Relaxed surfaces of Ru5PtGa6 (Immm)

Miller indices refer to the conventional cell with roughly a = 4.3 Å, b = 6.1 Å, c = 12.9 Å. A slab's termination, or an adsorbate's site, needn't be the most stable one. Unless it was free, the lattice is the bulk crystal's, which may come from another functional.

A (001) slab (12 Ga, 2 Pt and 10 Ru atoms), relaxed in r2SCAN with the first 8 atoms held:
24
Lattice="4.2517 0 0 0 6.0188 0 0 0 25.1537" pbc="T T F"
Ga 2.126 1.543 11.415
Ru 0 3.009 11.432
Ga 2.126 4.476 11.415
Ru 0 0 11.562
Pt 2.126 0 13.592
Ga 0 1.58 13.592
Ru 2.126 3.009 13.592
Ga 0 4.439 13.592
Ga 2.126 1.459 7.168
Ga 2.126 4.56 7.168
Ru 0 0 7.283
Pt 0 3.009 7.27
Ru 2.126 3.009 9.297
Ru 2.126 0 9.39
Ga 0 1.461 9.388
Ga 0 4.557 9.388
Ru 0 0 15.64
Ga 2.126 1.539 15.749
Ru 0 3.009 15.701
Ga 2.126 4.479 15.749
Ru 2.126 0 17.743
Ru 2.126 3.009 17.816
Ga 0 1.495 17.871
Ga 0 4.524 17.871

A (001) slab with H added as an adsorbate (24 Ga, 1 H, 4 Pt and 20 Ru atoms), relaxed in r2SCAN with the first 32 atoms held:
49
Lattice="4.2517 6.0188 0 -4.2517 6.0188 0 0 0 25.1537" pbc="T T F"
Ga -2.126 4.56 5.918
Ga 2.126 4.56 5.918
Ga -2.126 7.478 5.918
Ga 2.126 7.478 5.918
Ru 0 0 6.033
Pt 0 3.009 6.02
Ru 0 6.019 6.033
Pt 0 9.028 6.02
Ru -2.126 3.009 8.047
Ru 2.126 3.009 8.047
Ga 0 1.461 8.138
Ga 0 4.557 8.138
Ru -2.126 6.019 8.14
Ru 2.126 6.019 8.14
Ga 0 7.48 8.138
Ga 0 10.576 8.138
Ru 0 3.009 10.182
Ga -2.126 4.476 10.165
Ga 2.126 4.476 10.165
Ga -2.126 7.562 10.165
Ga 2.126 7.562 10.165
Ru 0 9.028 10.182
Ru 0 0 10.312
Ru 0 6.019 10.312
Ga 0 1.58 12.342
Ru -2.126 3.009 12.342
Ru 2.126 3.009 12.342
Ga 0 4.439 12.342
Pt -2.126 6.019 12.342
Pt 2.126 6.019 12.342
Ga 0 7.599 12.342
Ga 0 10.457 12.342
Ru -4.244 6.019 14.378
Ru -0.007 6.019 14.379
Ru -0.001 3.009 14.454
Ga -2.126 4.477 14.525
Ga 2.127 4.482 14.499
Ga -2.125 7.542 14.49
Ga 2.126 7.569 14.49
Ru 0.001 9.028 14.453
Ru 2.128 6.065 16.488
Ga 0.003 1.493 16.626
Ru -2.126 3.024 16.628
Ga 0.062 4.522 16.591
Ru -2.125 5.996 16.552
Ga 0 7.511 16.626
Ru -2.124 8.979 16.555
Ga -0.056 10.541 16.596
H -2.081 4.523 17.563

A (001) slab with H added as an adsorbate (24 Ga, 1 H, 4 Pt and 20 Ru atoms), relaxed in r2SCAN with the first 32 atoms held:
49
Lattice="4.2517 6.0188 0 -4.2517 6.0188 0 0 0 25.1537" pbc="T T F"
Ga 0 1.495 6.033
Ga 0 4.524 6.033
Ga 0 7.514 6.033
Ga 0 10.543 6.033
Ru -2.126 3.009 6.087
Ru 2.126 3.009 6.087
Ru -2.126 6.019 6.16
Ru 2.126 6.019 6.16
Ru 0 3.009 8.203
Ga -2.126 4.479 8.154
Ga 2.126 4.479 8.154
Ga -2.126 7.558 8.154
Ga 2.126 7.558 8.154
Ru 0 9.028 8.203
Ru 0 0 8.264
Ru 0 6.019 8.264
Ga 0 1.58 10.312
Ru -2.126 3.009 10.312
Ru 2.126 3.009 10.312
Ga 0 4.439 10.312
Pt -2.126 6.019 10.312
Pt 2.126 6.019 10.312
Ga 0 7.599 10.312
Ga 0 10.457 10.312
Ru 0 0 12.342
Ru 0 6.019 12.342
Ru 0 3.009 12.472
Ga -2.126 4.476 12.488
Ga 2.126 4.476 12.488
Ga -2.126 7.562 12.488
Ga 2.126 7.562 12.488
Ru 0 9.028 12.472
Ga 0 1.485 14.506
Ga 0 4.551 14.509
Ru -2.135 6.019 14.509
Ru 2.135 6.019 14.509
Ga 0 7.486 14.509
Ga 0 10.553 14.506
Ru -2.126 3.009 14.635
Ru 2.125 3.009 14.635
Ru 0 0 16.635
Pt -0.001 3.044 16.637
Ru -0.001 6.019 16.592
Pt -0.001 8.994 16.637
Ga -2.149 4.574 16.767
Ga 2.147 4.574 16.768
Ga -2.149 7.463 16.767
Ga 2.147 7.464 16.768
H 0.001 0 18.246

A (001) slab with H added as an adsorbate (24 Ga, 1 H, 4 Pt and 20 Ru atoms), relaxed in r2SCAN with the first 32 atoms held:
49
Lattice="4.2517 6.0188 0 -4.2517 6.0188 0 0 0 25.1537" pbc="T T F"
Ga 0 1.495 6.033
Ga 0 4.524 6.033
Ga 0 7.514 6.033
Ga 0 10.543 6.033
Ru -2.126 3.009 6.087
Ru 2.126 3.009 6.087
Ru -2.126 6.019 6.16
Ru 2.126 6.019 6.16
Ru 0 3.009 8.203
Ga -2.126 4.479 8.154
Ga 2.126 4.479 8.154
Ga -2.126 7.558 8.154
Ga 2.126 7.558 8.154
Ru 0 9.028 8.203
Ru 0 0 8.264
Ru 0 6.019 8.264
Ga 0 1.58 10.312
Ru -2.126 3.009 10.312
Ru 2.126 3.009 10.312
Ga 0 4.439 10.312
Pt -2.126 6.019 10.312
Pt 2.126 6.019 10.312
Ga 0 7.599 10.312
Ga 0 10.457 10.312
Ru 0 0 12.342
Ru 0 6.019 12.342
Ru 0 3.009 12.472
Ga -2.126 4.476 12.488
Ga 2.126 4.476 12.488
Ga -2.126 7.562 12.488
Ga 2.126 7.562 12.488
Ru 0 9.028 12.472
Ga 0.001 1.476 14.543
Ga 0.001 4.542 14.543
Ru -2.126 6.019 14.518
Ru 2.127 6.019 14.518
Ga 0.001 7.482 14.518
Ga 0 10.574 14.518
Ru -2.092 3.01 14.604
Ru 2.092 3.01 14.605
Ru 0.001 6.028 16.62
Pt 0.001 9.029 16.612
Ru 0.001 12.024 16.62
Ga -2.12 4.547 16.748
Ga 2.122 4.547 16.749
Ga -2.128 7.488 16.748
Ga 2.13 7.488 16.748
Pt 0.001 3.006 16.812
H -0.002 2.998 18.397

A (123) slab (24 Ga, 4 Pt and 20 Ru atoms), relaxed in r2SCAN:
48
Lattice="7.3691 0 0 0.0049 10.418 0 0 0 20.9084" pbc="T T F"
Ga 6.2 0.846 7.128
Ga 3.672 2.631 7.159
Ga 1.211 4.358 7.235
Ga 6.143 6.007 7.205
Ga 3.644 7.832 7.227
Ga 1.287 9.586 7.22
Ru 1.26 1.764 7.336
Ru 6.136 3.406 7.326
Ru 3.663 5.224 7.315
Ru 1.191 6.986 7.299
Pt 6.144 8.645 7.332
Ru 3.755 0.028 7.362
Ga 4.948 4.351 9.327
Ga 2.416 6.102 9.335
Ru 7.326 0.024 9.395
Ga 2.423 0.857 9.388
Pt 4.921 1.726 9.428
Ga 0.057 2.629 9.389
Ru 0.007 5.205 9.431
Ru 4.894 6.899 9.409
Ga 0.027 7.79 9.424
Ga 4.889 9.504 9.425
Ru 2.521 3.483 9.459
Ru 2.447 8.692 9.45
Ru 6.08 3.454 11.45
Ru 3.706 0.038 11.499
Ru 1.224 1.732 11.477
Ga 1.175 4.308 11.52
Pt 3.68 5.211 11.48
Ga 6.177 6.08 11.52
Ru 1.275 6.912 11.514
Ga 3.716 7.85 11.483
Ru 6.158 8.663 11.458
Ga 1.209 9.565 11.485
Ga 6.185 0.835 11.573
Ga 3.653 2.586 11.581
Ru 4.846 6.908 13.547
Ru 4.938 1.712 13.594
Ru 2.464 3.531 13.582
Ru 7.34 5.173 13.572
Pt 2.462 8.709 13.577
Ru 0.046 10.369 13.609
Ga 2.458 0.93 13.704
Ga 0.02 2.579 13.674
Ga 4.929 4.306 13.749
Ga 7.319 7.769 13.688
Ga 4.961 9.523 13.681
Ga 2.4 6.09 13.78

A (123) slab with H added as an adsorbate (24 Ga, 1 H, 4 Pt and 20 Ru atoms), relaxed in r2SCAN with the first 24 atoms held:
49
Lattice="7.3691 0 0 0.0049 10.418 0 0 0 20.9084" pbc="T T F"
Ga 6.2 0.846 5.878
Ga 3.672 2.631 5.909
Ga 1.211 4.358 5.985
Ga 6.143 6.007 5.955
Ru 1.191 6.986 6.049
Ga 3.644 7.832 5.977
Ga 1.287 9.586 5.97
Ru 3.755 0.028 6.112
Ru 1.26 1.764 6.086
Ru 6.136 3.406 6.076
Ru 3.663 5.224 6.065
Pt 6.144 8.645 6.082
Ru 7.326 0.024 8.145
Ga 2.423 0.857 8.138
Ga 0.057 2.629 8.139
Ga 4.948 4.351 8.077
Ga 2.416 6.102 8.085
Pt 4.921 1.726 8.178
Ru 2.521 3.483 8.209
Ru 0.007 5.205 8.181
Ru 4.894 6.899 8.159
Ga 0.027 7.79 8.174
Ru 2.447 8.692 8.2
Ga 4.889 9.504 8.175
Ru 3.704 0.041 10.249
Ru 1.219 1.731 10.237
Ru 6.075 3.451 10.205
Pt 3.686 5.21 10.225
Ga 3.71 7.847 10.23
Ru 6.157 8.661 10.211
Ga 1.2 9.57 10.229
Ga 6.182 0.831 10.341
Ga 3.662 2.576 10.316
Ga 1.18 4.313 10.265
Ga 6.179 6.08 10.268
Ru 1.278 6.91 10.261
Ru 2.513 3.522 12.314
Ru 7.344 5.187 12.322
Ru 4.837 6.911 12.293
Pt 2.427 8.729 12.318
Ru 4.964 1.707 12.403
Ga 0.067 2.637 12.387
Ga 7.313 7.766 12.439
Ga 4.927 9.496 12.404
Ru 0.02 10.364 12.411
Ga 2.461 0.937 12.467
Ga 4.944 4.318 12.516
Ga 2.398 6.091 12.533
H 6.304 1.05 13.346

A (123) slab with H added as an adsorbate (24 Ga, 1 H, 4 Pt and 20 Ru atoms), relaxed in r2SCAN with the first 24 atoms held:
49
Lattice="7.3691 0 0 0.0049 10.418 0 0 0 20.9084" pbc="T T F"
Ga 6.2 0.846 5.878
Ga 3.672 2.631 5.909
Ga 1.211 4.358 5.985
Ga 6.143 6.007 5.955
Ru 1.191 6.986 6.049
Ga 3.644 7.832 5.977
Ga 1.287 9.586 5.97
Ru 3.755 0.028 6.112
Ru 1.26 1.764 6.086
Ru 6.136 3.406 6.076
Ru 3.663 5.224 6.065
Pt 6.144 8.645 6.082
Ru 7.326 0.024 8.145
Ga 2.423 0.857 8.138
Ga 0.057 2.629 8.139
Ga 4.948 4.351 8.077
Ga 2.416 6.102 8.085
Pt 4.921 1.726 8.178
Ru 2.521 3.483 8.209
Ru 0.007 5.205 8.181
Ru 4.894 6.899 8.159
Ga 0.027 7.79 8.174
Ru 2.447 8.692 8.2
Ga 4.889 9.504 8.175
Ru 1.226 1.73 10.227
Ru 6.085 3.453 10.203
Pt 3.694 5.221 10.236
Ga 3.7 7.866 10.227
Ru 6.154 8.661 10.224
Ga 1.207 9.562 10.23
Ru 3.705 0.037 10.255
Ga 6.18 0.839 10.313
Ga 3.657 2.591 10.326
Ga 1.182 4.307 10.266
Ga 6.202 6.071 10.254
Ru 1.28 6.908 10.271
Ru 4.939 1.709 12.34
Ru 2.468 3.525 12.321
Ru 7.352 5.177 12.315
Ru 4.841 6.914 12.315
Pt 2.433 8.711 12.324
Ru 0.037 10.379 12.34
Ga 0.022 2.589 12.424
Ga 2.462 0.93 12.455
Ga 4.934 4.314 12.528
Ga 7.297 7.769 12.46
Ga 4.952 9.511 12.456
Ga 2.413 6.09 12.556
H 4.854 7.132 13.908

A (123) slab with H added as an adsorbate (24 Ga, 1 H, 4 Pt and 20 Ru atoms), relaxed in r2SCAN with the first 24 atoms held:
49
Lattice="7.3691 0 0 0.0049 10.418 0 0 0 20.9084" pbc="T T F"
Ga 6.2 0.846 5.878
Ga 3.672 2.631 5.909
Ga 1.211 4.358 5.985
Ga 6.143 6.007 5.955
Ru 1.191 6.986 6.049
Ga 3.644 7.832 5.977
Ga 1.287 9.586 5.97
Ru 3.755 0.028 6.112
Ru 1.26 1.764 6.086
Ru 6.136 3.406 6.076
Ru 3.663 5.224 6.065
Pt 6.144 8.645 6.082
Ru 7.326 0.024 8.145
Ga 2.423 0.857 8.138
Ga 0.057 2.629 8.139
Ga 4.948 4.351 8.077
Ga 2.416 6.102 8.085
Pt 4.921 1.726 8.178
Ru 2.521 3.483 8.209
Ru 0.007 5.205 8.181
Ru 4.894 6.899 8.159
Ga 0.027 7.79 8.174
Ru 2.447 8.692 8.2
Ga 4.889 9.504 8.175
Ru 3.704 0.042 10.247
Ru 1.221 1.732 10.234
Ru 6.075 3.456 10.193
Pt 3.671 5.213 10.223
Ga 3.708 7.86 10.226
Ru 6.16 8.667 10.214
Ga 6.194 0.826 10.309
Ga 3.663 2.587 10.329
Ga 1.17 4.31 10.268
Ga 6.169 6.072 10.267
Ru 1.271 6.924 10.282
Ga 1.219 9.564 10.253
Ru 4.998 1.698 12.335
Ru 2.48 3.546 12.321
Ru 7.336 5.162 12.323
Ru 4.792 6.903 12.284
Ga 2.508 0.978 12.429
Ga 0.046 2.574 12.433
Ga 7.24 7.719 12.402
Pt 2.517 8.731 12.387
Ru 0.102 10.336 12.418
Ga 4.931 4.305 12.511
Ga 4.987 9.531 12.452
Ga 2.362 6.097 12.552
H 1.124 9.32 13.43

A (100) slab (24 Ga, 4 Pt and 20 Ru atoms), relaxed in r2SCAN:
48
Lattice="6.0188 0 0 0 12.7637 0 0 0 20.7976" pbc="T T F"
Ga 1.472 0 7.104
Ga 4.547 0 7.104
Ga 1.535 4.217 7.159
Ga 4.484 4.217 7.159
Pt 0 6.382 7.242
Ru 3.009 6.382 7.235
Ga 1.535 8.546 7.159
Ga 4.484 8.546 7.159
Ru 0 2.142 7.289
Ru 3.009 2.073 7.303
Ru 0 10.622 7.289
Ru 3.009 10.691 7.303
Ga 1.477 2.16 9.342
Ga 4.542 2.16 9.342
Ga 1.58 6.382 9.316
Ga 4.439 6.382 9.316
Ga 1.477 10.604 9.342
Ga 4.542 10.604 9.342
Ru 0 0 9.354
Pt 3.009 0 9.397
Ru 3.009 4.232 9.369
Ru 0 4.307 9.361
Ru 0 8.457 9.361
Ru 3.009 8.532 9.369
Ru 3.009 2.075 11.437
Ru 0 2.15 11.429
Pt 0 6.382 11.401
Ru 3.009 6.382 11.443
Ru 0 10.613 11.429
Ru 3.009 10.688 11.437
Ga 1.429 0 11.482
Ga 4.589 0 11.482
Ga 1.532 4.222 11.456
Ga 4.486 4.222 11.456
Ga 1.532 8.541 11.456
Ga 4.486 8.541 11.456
Ru 3.009 4.24 13.508
Ru 0 4.309 13.495
Ru 0 8.454 13.495
Ru 3.009 8.524 13.508
Ru 0 0 13.562
Pt 3.009 0 13.556
Ga 1.474 2.164 13.639
Ga 4.544 2.164 13.639
Ga 1.474 10.599 13.639
Ga 4.544 10.599 13.639
Ga 1.537 6.382 13.694
Ga 4.481 6.382 13.694

A (100) slab with H added as an adsorbate (24 Ga, 1 H, 4 Pt and 20 Ru atoms), relaxed in r2SCAN with the first 24 atoms held:
49
Lattice="6.0188 0 0 0 12.7637 0 0 0 20.7976" pbc="T T F"
Ga 1.472 0 5.854
Ga 4.547 0 5.854
Ga 1.535 4.217 5.909
Ga 4.484 4.217 5.909
Ga 1.535 8.546 5.909
Ga 4.484 8.546 5.909
Ru 0 2.142 6.039
Pt 0 6.382 5.992
Ru 3.009 6.382 5.985
Ru 0 10.622 6.039
Ru 3.009 2.073 6.053
Ru 3.009 10.691 6.053
Ru 0 0 8.104
Pt 3.009 0 8.147
Ga 1.477 2.16 8.092
Ga 4.542 2.16 8.092
Ru 3.009 4.232 8.119
Ru 0 4.307 8.111
Ga 1.58 6.382 8.066
Ga 4.439 6.382 8.066
Ru 0 8.457 8.111
Ru 3.009 8.532 8.119
Ga 1.477 10.604 8.092
Ga 4.542 10.604 8.092
Ga 4.594 0.001 10.23
Ru 3.01 2.067 10.187
Ru 6.017 2.155 10.181
Ga 1.536 4.223 10.224
Ga 4.483 4.223 10.202
Ru 3.007 6.381 10.197
Pt 6.015 6.38 10.159
Ga 1.533 8.544 10.21
Ga 4.484 8.535 10.205
Ru 0 10.609 10.176
Ru 3.009 10.69 10.178
Ga 1.426 12.757 10.231
Ru 6.003 8.467 12.25
Ru 6.017 0.003 12.317
Ga 1.477 2.125 12.348
Ru 3.013 4.231 12.305
Ru 0.005 4.325 12.29
Ru 3.021 8.545 12.262
Pt 3.019 12.756 12.308
Ga 4.551 2.161 12.408
Ga 1.544 6.447 12.403
Ga 1.473 10.603 12.392
Ga 4.547 10.614 12.383
Ga 4.473 6.393 12.474
H 1.508 4.397 13.274

A (100) slab with H added as an adsorbate (24 Ga, 1 H, 4 Pt and 20 Ru atoms), relaxed in r2SCAN with the first 24 atoms held:
49
Lattice="6.0188 0 0 0 12.7637 0 0 0 20.7976" pbc="T T F"
Ga 1.472 0 5.854
Ga 4.547 0 5.854
Ga 1.535 4.217 5.909
Ga 4.484 4.217 5.909
Ga 1.535 8.546 5.909
Ga 4.484 8.546 5.909
Ru 0 2.142 6.039
Pt 0 6.382 5.992
Ru 3.009 6.382 5.985
Ru 0 10.622 6.039
Ru 3.009 2.073 6.053
Ru 3.009 10.691 6.053
Ru 0 0 8.104
Pt 3.009 0 8.147
Ga 1.477 2.16 8.092
Ga 4.542 2.16 8.092
Ru 3.009 4.232 8.119
Ru 0 4.307 8.111
Ga 1.58 6.382 8.066
Ga 4.439 6.382 8.066
Ru 0 8.457 8.111
Ru 3.009 8.532 8.119
Ga 1.477 10.604 8.092
Ga 4.542 10.604 8.092
Pt 0 6.382 10.146
Ga 1.454 0 10.218
Ga 4.565 0 10.218
Ru 0 2.143 10.192
Ru 3.009 2.087 10.197
Ga 1.53 4.224 10.208
Ga 4.489 4.224 10.208
Ru 3.009 6.382 10.19
Ga 1.531 8.54 10.209
Ga 4.488 8.54 10.209
Ru 0 10.62 10.191
Ru 3.009 10.678 10.198
Ru 0 4.315 12.244
Ru 0 8.449 12.244
Ru 0 -0.001 12.311
Pt 3.009 0.001 12.305
Ru 3.009 4.218 12.261
Ru 3.009 8.547 12.262
Ga 1.462 2.149 12.43
Ga 4.557 2.149 12.43
Ga 1.551 6.382 12.433
Ga 4.468 6.382 12.433
Ga 1.462 10.616 12.431
Ga 4.557 10.616 12.431
H 0 12.755 13.921

A (100) slab with H added as an adsorbate (24 Ga, 1 H, 4 Pt and 20 Ru atoms), relaxed in r2SCAN with the first 24 atoms held:
49
Lattice="6.0188 0 0 0 12.7637 0 0 0 20.7976" pbc="T T F"
Ga 1.472 0 5.854
Ga 4.547 0 5.854
Ga 1.535 4.217 5.909
Ga 4.484 4.217 5.909
Ga 1.535 8.546 5.909
Ga 4.484 8.546 5.909
Ru 0 2.142 6.039
Pt 0 6.382 5.992
Ru 3.009 6.382 5.985
Ru 0 10.622 6.039
Ru 3.009 2.073 6.053
Ru 3.009 10.691 6.053
Ru 0 0 8.104
Pt 3.009 0 8.147
Ga 1.477 2.16 8.092
Ga 4.542 2.16 8.092
Ru 3.009 4.232 8.119
Ru 0 4.307 8.111
Ga 1.58 6.382 8.066
Ga 4.439 6.382 8.066
Ru 0 8.457 8.111
Ru 3.009 8.532 8.119
Ga 1.477 10.604 8.092
Ga 4.542 10.604 8.092
Ru 3.009 2.05 10.176
Ru 0 2.144 10.186
Ga 1.535 4.219 10.207
Ga 4.483 4.219 10.207
Pt 0 6.383 10.151
Ru 3.009 6.383 10.187
Ga 1.534 8.548 10.207
Ga 4.485 8.548 10.207
Ru 0 10.623 10.185
Ru 3.009 10.715 10.175
Ga 1.434 0.002 10.266
Ga 4.585 0.002 10.266
Ru 0 4.295 12.244
Ru 0 8.474 12.245
Ru 0 0.004 12.338
Ru 3.009 4.264 12.258
Ru 3.009 8.509 12.257
Ga 1.498 2.167 12.384
Ga 4.521 2.167 12.384
Ga 1.523 6.386 12.438
Ga 4.495 6.386 12.438
Ga 1.496 10.603 12.386
Ga 4.522 10.603 12.386
Pt 3.009 0.003 12.455
H 3.009 12.748 14.041
